Relaxed surfaces of MoKPb12S14 (R-3)

Miller indices refer to the conventional cell with roughly a = 11.1 Å, c = 20.4 Å. A slab's termination, or an adsorbate's site, needn't be the most stable one. Unless it was free, the lattice is the bulk crystal's, which may come from another functional.

A (3-1-24) slab (4 K, 4 Mo, 48 Pb and 56 S atoms, net moment 10 μB), relaxed in r2SCAN+rVV10 with the first 28 atoms held:
112
Lattice="9.3281 0 0 -3.852 26.2088 0 0 0 27.1067" pbc="T T F"
S 5.429 7.557 13.417
S 3.731 1.804 13.692
S 3.585 11.291 13.69
S 5.799 16.734 13.697
S -0.213 18.266 13.739
Pb 6.424 0.9 13.794
K 0.812 2.754 13.803
Pb 4.528 4.608 13.812
S 1.662 5.705 13.826
Pb 8.206 6.497 13.75
Pb 2.643 8.373 13.822
S -0.197 9.283 13.767
Pb 6.342 10.197 13.754
Pb 0.784 12.1 13.804
Pb 4.557 14.016 13.821
Mo -1.114 15.858 13.803
Pb 2.543 17.701 13.786
Pb 6.316 19.617 13.803
S -2.031 22.434 13.84
Pb 4.457 23.344 13.784
S 5.439 26.011 13.78
S 7.222 3.704 13.915
S 7.313 13.451 13.868
S 1.302 14.983 13.91
S 3.515 20.425 13.917
Pb 0.758 21.519 13.853
Pb -1.105 25.219 13.856
S 1.671 24.16 14.19
K 0.784 12.157 7.473
Pb 6.197 0.863 7.82
Pb 0.707 2.783 7.788
Pb 8.265 6.59 7.824
Pb 2.661 8.438 7.829
Pb 6.352 10.337 7.803
S 3.73 11.287 7.809
S 3.403 20.706 7.777
Pb 0.702 21.489 7.791
Pb 4.463 23.359 7.771
S 3.496 1.48 7.869
S 7.228 3.603 7.939
Pb 4.519 4.802 7.89
S 1.734 5.693 7.939
S -0.071 9.197 7.909
Pb 4.551 13.899 7.861
Pb 2.754 17.865 7.946
S -0.378 18.6 7.926
Pb 6.051 19.37 7.943
S -2.133 23.001 7.913
S -3.611 26.203 7.918
S 7.202 13.002 8.019
S 1.553 15.11 8.006
S 1.081 24.407 8.047
S 5.459 7.374 8.151
Pb -0.995 15.917 8.176
Mo -1.271 25.323 8.188
S 6.292 0.897 10.546
S 0.793 2.944 10.508
S 3.069 8.357 10.544
S 6.353 9.849 10.531
S 4.526 14.08 10.537
Pb 5.301 16.981 10.462
S 0.506 21.538 10.505
S 4.3 23.578 10.472
Pb 9.126 0.023 10.647
Pb 3.531 1.87 10.639
Pb 7.31 3.747 10.649
S 4.537 5.047 10.612
S 7.868 6.577 10.56
Mo 5.458 7.467 10.591
Pb -0.169 9.373 10.624
S 2.593 17.736 10.616
Pb -0.245 18.765 10.648
S 6.323 19.706 10.597
Pb -2.173 22.462 10.615
S -1.251 25.425 10.571
Pb 1.744 5.704 10.675
Pb 3.528 11.262 10.72
S 0.754 12.064 10.705
Pb 1.71 14.904 10.736
Pb 1.553 24.309 10.719
Pb 7.342 13.065 10.761
K 3.428 20.671 10.836
S -1.142 15.766 11.065
S -1.137 15.935 16.266
Pb 5.378 7.464 16.384
Pb 3.517 1.846 16.536
S 4.558 4.707 16.537
S 8.189 6.411 16.537
Pb -0.182 9.392 16.538
S 6.447 10.257 16.476
S 4.416 14.161 16.521
Pb 5.436 16.77 16.465
S 2.57 17.722 16.526
Pb -0.187 18.525 16.494
S 6.388 19.748 16.533
S 0.788 21.776 16.544
S 4.056 23.392 16.513
S -0.67 25.183 16.517
S 6.454 0.378 16.559
Pb 7.38 3.804 16.631
Pb 1.705 5.599 16.572
S 2.687 8.263 16.561
S 0.615 12.115 16.63
Pb 7.31 13.017 16.605
Pb 1.679 14.902 16.62
Pb -1.886 22.43 16.608
Pb 5.384 26.156 16.559
Pb 3.585 20.524 16.658
S 0.851 2.572 16.774
Mo 1.777 24.307 16.752
K 3.553 11.217 16.936
S 1.525 24.032 18.844

A (3-1-24) slab (4 K, 4 Mo, 48 Pb and 56 S atoms, net moment 12 μB), relaxed in r2SCAN+rVV10 with the first 56 atoms held:
112
Lattice="9.3281 0 0 -3.852 26.2088 0 0 0 25.1971" pbc="T T F"
S 2.691 17.908 10.735
S 6.913 0.875 11.015
S 0.993 12.155 11.01
S 0.847 21.642 11.007
Mo 0 0 11.121
Pb 3.657 1.842 11.104
S 0.901 2.407 11.057
Pb 7.43 3.759 11.121
Pb 5.571 7.485 11.102
S 6.552 10.153 11.098
Pb 3.686 11.25 11.112
K -1.926 13.104 11.121
Pb 1.79 14.958 11.13
S -1.076 16.056 11.144
Pb 5.468 16.848 11.068
Pb -0.095 18.724 11.14
S 6.393 19.634 11.085
Pb 3.604 20.548 11.072
Pb -1.954 22.45 11.121
Pb 1.819 24.367 11.138
S 4.629 4.567 11.235
Pb 1.872 5.661 11.17
S -0.917 6.575 11.158
Pb 0.008 9.361 11.174
S 4.484 14.054 11.232
S 4.575 23.801 11.186
S -1.437 25.333 11.228
S 2.785 8.301 11.507
S 9.281 0.112 13.69
S 3.655 1.838 14.039
Pb 0.866 2.752 14.027
S 7.437 3.847 13.962
S 0.323 9.289 13.969
S 3.639 10.821 14.011
S 3.731 20.568 13.965
Pb -1.122 25.261 14.023
Pb 6.495 0.928 14.095
Pb 4.636 4.655 14.076
S 1.837 6.006 14.14
Pb -0.919 6.571 14.093
Mo 2.738 8.413 14.076
Pb 6.395 10.256 14.059
Pb 0.84 12.172 14.076
Pb 4.61 14.074 14.125
S 1.821 14.989 14.113
Pb -1.019 15.899 14.057
Pb 2.747 17.774 14.129
S -0.038 18.566 14.053
Pb 6.424 19.664 14.067
K 0.812 21.518 14.076
Pb 4.528 23.372 14.085
S 1.662 24.469 14.099
S 5.154 7.538 14.182
S 7.367 12.98 14.19
S -2.107 22.468 14.187
S 5.523 16.715 14.462
K 4.665 4.644 7.962
S 7.369 13.284 8.139
S 7.619 3.763 8.197
S 3.595 20.168 8.205
Pb 0.783 21.478 8.241
Pb 6.536 0.95 8.275
S 3.807 1.672 8.328
Pb 0.891 2.879 8.28
Pb -0.917 6.474 8.343
S 5.509 7.615 8.337
S 0.009 9.47 8.278
Pb 6.549 10.27 8.312
S 3.642 11.159 8.329
Pb 0.856 12.07 8.252
Pb 4.712 14.012 8.349
S 1.786 15.434 8.315
Pb -0.919 15.916 8.316
S 0.336 18.694 8.278
Pb 6.296 19.634 8.274
S 1.826 24.375 8.35
S 1.762 5.608 8.404
S 5.065 16.888 8.397
Mo 2.667 17.803 8.413
S -2.021 22.307 8.37
Pb 4.555 23.554 8.402
Pb -1.015 25.301 8.397
Pb 2.846 8.438 8.461
S -3.795 26.107 8.642
S 2.681 8.515 16.555
Pb 5.369 26.184 16.736
S 0.976 2.805 16.793
Pb -0.099 9.321 16.801
S 6.388 10.247 16.847
Pb 3.659 11.068 16.795
S 0.907 12.315 16.827
Mo 5.547 16.819 16.784
S 3.149 17.734 16.801
Pb 3.502 20.611 16.848
S 6.557 0.798 16.86
Pb 3.655 1.94 16.854
Pb 1.847 5.534 16.917
S 8.259 6.742 16.869
Pb 5.531 7.463 16.922
Pb 1.918 14.988 16.923
S -1.45 15.928 16.919
Pb -0.195 18.706 16.882
S 6.428 19.189 16.882
Pb -1.97 22.552 16.945
S 4.572 23.464 16.868
Pb 1.665 24.352 16.885
S -1.123 25.152 16.919
S 4.447 4.65 17
Pb -1.897 13.144 16.956
S 4.619 14.455 16.992
S 0.846 21.338 17.058
K 7.402 3.77 17.235

A (2-1-13) slab (3 K, 3 Mo, 36 Pb and 42 S atoms, net moment 7 μB), relaxed in r2SCAN+rVV10 with the first 33 atoms held:
84
Lattice="9.3281 0 0 2.7381 18.0391 0 0 0 28.1926" pbc="T T F"
S 4.575 13.246 11.781
Pb 11.147 13.811 11.827
S 7.892 14.751 12.073
Mo 5.476 15.632 12.111
S 3.061 16.513 12.15
Pb 9.133 17.452 12.396
S 6.377 18.017 12.442
Pb 0.84 1.301 12.727
S 7.367 2.079 12.972
Pb 4.61 3.169 13.087
S 1.821 4.073 13.224
Pb 8.309 4.98 13.319
Pb 2.747 6.818 13.697
S 9.291 7.612 13.752
S 5.523 5.718 13.852
Pb 6.424 8.692 13.945
S 3.731 9.601 13.993
K 10.14 10.52 14.258
S 7.222 11.439 14.523
Pb 4.528 12.347 14.57
S 5.429 15.322 14.664
S 10.99 13.428 14.764
Pb 8.206 14.222 14.819
Pb 2.643 16.06 15.197
S 9.131 16.967 15.291
Pb 6.342 17.871 15.429
S 0.847 0.922 15.544
Pb 7.374 1.7 15.789
S 4.575 3.023 16.074
Pb 1.819 3.588 16.12
S 7.892 4.527 16.366
Mo 5.476 5.408 16.404
S 3.061 6.289 16.443
S 4.73 7.086 7.997
S 10.158 8.364 8.013
Pb 6.391 9.405 8.217
S 3.894 10.439 8.161
Pb 10.057 11.577 8.51
S 7.352 12.248 8.721
Mo 2.926 8.354 8.759
Pb 4.59 13.389 8.97
S 11.112 14.14 9.053
Pb 8.284 15.163 9.281
Pb 2.705 17.059 9.452
S 9.304 17.723 9.645
K 7.394 2.657 9.678
S 5.533 15.933 9.663
Pb 3.631 0.819 9.762
S 0.997 1.633 9.817
S 4.485 3.512 10.337
Pb 1.783 4.384 10.357
Pb 5.49 6.2 10.542
S 8.266 5.476 10.558
S 2.685 7.173 10.808
Pb 9.218 8.051 10.843
S 6.39 9.083 10.985
Pb 3.602 10.154 11.042
S 10.153 11.11 11.189
Pb 7.368 11.837 11.474
Pb 9.15 7.221 16.658
S 6.378 7.797 16.86
Pb 3.62 9.155 16.94
S 10.142 9.913 17.262
Pb 7.41 11.125 17.392
S 4.569 11.883 17.499
Pb 10.997 13.004 17.517
Pb 5.46 14.836 17.624
S 8.249 13.769 17.748
S 2.729 15.527 17.935
Pb 9.129 16.626 18.078
S 6.429 17.373 18.171
S 7.207 1.345 18.739
K 0.824 0.355 18.774
Pb 4.583 2.267 18.751
S 1.634 3.339 18.902
S 5.376 4.982 18.86
Pb 8.193 3.961 19.045
Pb 2.694 5.84 19.231
S 9.24 6.981 19.592
Pb 6.457 7.703 19.684
S 3.601 8.792 19.836
Pb 10.139 9.46 19.93
S 7.126 10.363 20.15
Pb 4.652 11.219 20.194

A (10-11) slab (2 K, 2 Mo, 24 Pb and 28 S atoms, net moment 6 μB), relaxed in r2SCAN+rVV10 with the first 28 atoms held:
56
Lattice="9.3281 0 0 -2.7381 8.9172 0 0 0 32.5787" pbc="T T F"
Pb 3.86 5.011 12.102
S 3.805 8.4 12.338
Mo 6.59 2.023 12.728
S 6.637 4.565 13.119
Pb 6.582 7.953 13.355
S -0.323 1.823 13.587
Pb 0.095 4.879 13.974
S 0.038 7.792 14.134
Pb 2.933 1.806 14.558
S 2.935 4.725 14.872
S 5.689 1.698 15.114
Pb 2.904 7.686 15.226
Pb 5.724 4.613 15.78
S 5.597 7.487 16.114
Pb 8.488 1.615 16.465
S -0.847 4.43 16.861
K -0.812 7.494 17.07
S 1.961 1.641 17.28
Pb 1.954 4.455 17.676
S 2.107 7.501 18.027
Pb 4.718 1.457 18.361
Pb 4.8 7.301 18.914
S 4.753 4.373 19.026
S 7.507 1.346 19.268
Pb 7.509 4.264 19.583
S -1.662 7.196 20.007
Pb 1.019 1.192 20.167
S 1.437 4.248 20.554
Pb -0.745 8.75 7.977
K 2.022 5.463 8.196
S 1.989 2.421 8.283
S 1.837 8.512 8.634
Pb 4.714 2.444 9.03
S 4.853 5.475 9.457
Pb 4.681 8.313 9.732
S 7.521 2.331 10.4
Pb 7.421 5.157 10.454
S -1.8 8.251 10.483
Pb 0.936 2.296 10.937
S 1.103 5.194 11.206
Pb 1.023 8.052 11.465
S 4.227 2.233 11.738
Pb 1.182 7.093 20.857
S 3.816 1.501 21.06
Mo 3.921 4.08 21.426
S 3.972 6.629 21.754
Pb 6.696 1.224 22.177
S 6.312 3.988 22.182
Pb 6.794 6.943 22.598
S 0.149 0.925 22.757
Pb 0.429 3.859 23.146
S 0.376 6.764 23.5
S 3.042 3.764 23.718
Pb 3.134 0.979 23.839
Pb 2.959 6.862 24.378
S 5.683 0.626 24.628

A (01-12) slab (2 K, 2 Mo, 24 Pb and 28 S atoms, net moment 6 μB), relaxed in r2SCAN+rVV10 with the first 30 atoms held:
56
Lattice="9.3281 0 0 0 11.0881 0 0 0 31.451" pbc="T T F"
S 6.267 10.291 12.082
S 2.107 4.8 12.306
Pb 4.8 3.98 12.701
Pb 0.195 9.52 12.673
S 2.951 9.017 12.934
S 7.666 3.059 13.298
Pb 1.122 2.348 13.656
Pb 5.75 7.908 13.709
S 3.899 1.274 13.939
S 8.551 7.285 14.236
Pb 6.685 0.8 14.717
Pb 1.98 6.324 14.764
S 0.197 0 15.154
S 4.769 5.544 15.241
Pb 2.986 10.308 15.631
Pb 7.609 4.744 15.679
S 5.743 9.348 16.16
S 1.067 4.27 16.457
Pb 3.844 3.196 16.739
Pb 8.544 8.725 16.687
S 6.628 2.485 17.097
S 2.015 7.615 17.461
Pb 0.166 1.564 17.694
Pb 4.771 7.112 17.723
S 2.859 0.744 18.09
S 8.027 6.341 18.313
K 5.778 0 18.69
Mo 1.114 5.544 18.69
S 3.529 4.747 19.066
S 8.697 10.344 19.29
Pb 4.746 0.782 8.105
S 7.258 0.035 8.321
Pb 1.03 10.471 8.995
S 3.727 9.816 9.534
Pb 6.627 8.751 9.725
S 0.051 8.276 10.088
S 4.732 2.013 10.497
Pb 7.37 1.4 10.789
Pb 3.01 7.04 10.861
S 5.585 6.317 11.225
S 1.441 0.786 11.309
K 8.558 5.531 11.512
Mo 3.814 11.085 11.719
Pb 1.978 9.5 19.579
Pb 6.743 3.963 19.666
S 0.21 3.548 19.948
S 4.926 8.507 20.112
Pb 7.63 7.993 20.53
Pb 3.051 2.4 20.72
S 1.138 6.814 20.856
S 5.703 1.847 21.183
Pb 3.951 6.335 21.545
S 6.68 5.471 22.13
Pb 0.259 4.78 22.354
S 3.019 3.929 23.008
Pb 5.606 3.298 23.386

A (02-21) slab (3 K, 3 Mo, 36 Pb and 42 S atoms, net moment 9 μB), relaxed in r2SCAN+rVV10 with the first 41 atoms held:
84
Lattice="11.0881 0 0 -5.544 13.9418 0 0 0 30.8334" pbc="T T F"
S 2.485 0.299 12.128
Pb -1.564 5.547 12.08
S 4.747 3.967 12.28
Pb 0.78 9.021 12.453
S 6.818 6.947 12.7
Pb 3.181 12.376 12.732
K 0 1.832 13.08
Pb 2.364 5.229 13.428
S -1.274 10.659 13.461
Pb 4.764 8.585 13.707
S 0.797 13.639 13.881
S 8.603 3.365 14.033
Pb -3.98 12.058 14.08
S 0 6.846 14.263
Pb 3.976 1.445 14.422
Pb 6.344 4.925 14.769
S 2.071 10.342 14.805
Pb -2.348 8.398 15.096
S 4.8 13.549 15.062
S 1.741 3.069 15.288
Mo 0 11.737 15.417
S 3.803 6.464 15.546
Pb 7.892 1.135 15.737
S 6.288 9.926 15.772
S -2.071 13.132 16.029
Pb -0.8 4.607 16.065
Pb 1.568 8.087 16.412
S 5.544 2.687 16.57
S 8.029 6.167 16.801
Pb 3.98 11.416 16.753
S -0.797 9.835 16.953
Pb 0.78 0.948 17.126
Pb 3.181 4.303 17.405
S 1.274 12.815 17.373
K 5.544 7.701 17.753
S 9.814 2.586 18.134
Pb -3.181 11.098 18.101
Pb 4.764 0.511 18.38
S 0.797 5.566 18.554
S 3.059 9.234 18.706
Pb 7.108 3.985 18.753
Pb 6.432 3.327 8.118
K -0.091 9.867 8.294
S 4.349 4.783 8.836
Pb 2.372 13.408 9.02
S 6.45 7.701 9.28
S 5.714 1.021 9.434
S -2.397 11.384 9.441
Pb 1.566 6.161 9.503
Pb 4.375 9.306 9.634
S 7.591 4.425 10.241
Pb -4.46 12.927 10.172
Pb 3.253 2.68 10.387
S -0.613 7.683 10.382
S 1.677 11.231 10.467
Mo 5.585 5.86 10.753
S 9.306 0.552 10.955
S 0.862 4.167 11.042
Pb -3.066 9.119 11
S 3.448 7.292 11.233
Pb -0.768 12.613 11.37
S 5.554 10.794 11.656
Pb 7.106 2.166 11.827
Pb -1.559 7.398 19.062
S 5.516 12.696 19.087
S 2.102 2.239 19.55
Pb 0.777 10.895 19.55
S 4.67 5.345 19.75
Pb 8.567 0.405 19.94
S 7.346 8.993 19.888
Mo -0.034 3.669 20.08
S -1.71 12.265 20.205
S 6.167 1.877 20.357
Pb 2.315 6.837 20.458
S 9.046 5.101 20.593
Pb 4.424 10.605 20.67
Pb 1.199 0.204 21.15
Pb 4.036 3.304 21.32
S -0.172 8.514 21.375
S 2.386 12.094 21.414
S 10.234 1.834 21.558
Pb -2.328 10.166 21.792
S 1.204 4.751 21.978
Pb -0.876 6.194 22.724
